Relaxed surfaces of IrFe3As4Ba2 (P4/nmm)

Miller indices refer to the conventional cell with roughly a = 4.0 Å, c = 26.2 Å. A slab's termination, or an adsorbate's site, needn't be the most stable one. Unless it was free, the lattice is the bulk crystal's, which may come from another functional.

A (001) slab (16 As, 8 Ba, 12 Fe and 4 Ir atoms), relaxed in r2SCAN with the first 26 atoms held:
40
Lattice="5.6559 0 0 0 5.7953 0 0 0 42.0618" pbc="T T F"
As 0 1.449 12.6
As 2.828 4.346 12.6
Ba 2.828 1.449 14.525
Ba 0 4.346 14.525
As 0 1.449 16.387
As 2.828 4.346 16.387
Fe 1.414 0 17.767
Fe 4.242 0 17.767
Fe 1.414 2.898 17.767
Fe 4.242 2.898 17.767
As 2.828 1.449 19.136
As 0 4.346 19.136
Ba 0 1.449 21.068
Ba 2.828 4.346 21.068
As 2.828 1.449 22.968
As 0 4.346 22.968
Fe 1.414 0 24.344
Fe 4.242 0 24.344
Fe 1.414 2.898 24.344
Fe 4.242 2.898 24.344
As 0 1.449 25.719
As 2.828 4.346 25.719
Ba 2.828 1.449 27.619
Ba 0 4.346 27.619
As 0 1.449 29.551
As 2.828 4.346 29.551
Ba 2.828 4.346 8.36
As 2.828 1.449 9.81
As 0 4.346 9.818
Ir 1.411 0.003 11.22
Ir 4.245 0.003 11.22
Ir 1.411 2.894 11.22
Ir 4.245 2.894 11.22
Fe 1.426 2.907 30.932
Fe 4.23 2.907 30.932
Fe 1.425 5.785 30.931
Fe 4.231 5.785 30.931
As 2.828 1.448 32.343
As 0 4.346 32.309
Ba 0 1.448 33.738

A (001) slab (16 As, 8 Ba, 12 Fe and 4 Ir atoms), relaxed in r2SCAN with the first 24 atoms held:
40
Lattice="5.6559 0 0 0 5.7953 0 0 0 40.1369" pbc="T T F"
Ba 2.828 1.449 12.6
Ba 0 4.346 12.6
As 0 1.449 14.462
As 2.828 4.346 14.462
Fe 1.414 0 15.842
Fe 4.242 0 15.842
Fe 1.414 2.898 15.842
Fe 4.242 2.898 15.842
As 2.828 1.449 17.212
As 0 4.346 17.212
Ba 0 1.449 19.143
Ba 2.828 4.346 19.143
As 2.828 1.449 21.043
As 0 4.346 21.043
Fe 1.414 0 22.419
Fe 4.242 0 22.419
Fe 1.414 2.898 22.419
Fe 4.242 2.898 22.419
As 0 1.449 23.794
As 2.828 4.346 23.794
Ba 2.828 1.449 25.694
Ba 0 4.346 25.694
As 0 1.449 27.626
As 2.828 4.346 27.626
As 2.828 1.449 7.905
As 0 4.346 7.905
Ir 1.414 0 9.301
Ir 4.242 0 9.301
Ir 1.414 2.898 9.301
Ir 4.242 2.898 9.301
As 0 1.449 10.647
As 2.828 4.346 10.647
Fe 1.414 0 28.989
Fe 4.242 0 28.989
Fe 1.414 2.898 28.989
Fe 4.242 2.898 28.989
As 2.828 1.449 30.405
As 0 4.346 30.405
Ba 0 1.449 31.923
Ba 2.828 4.346 31.923
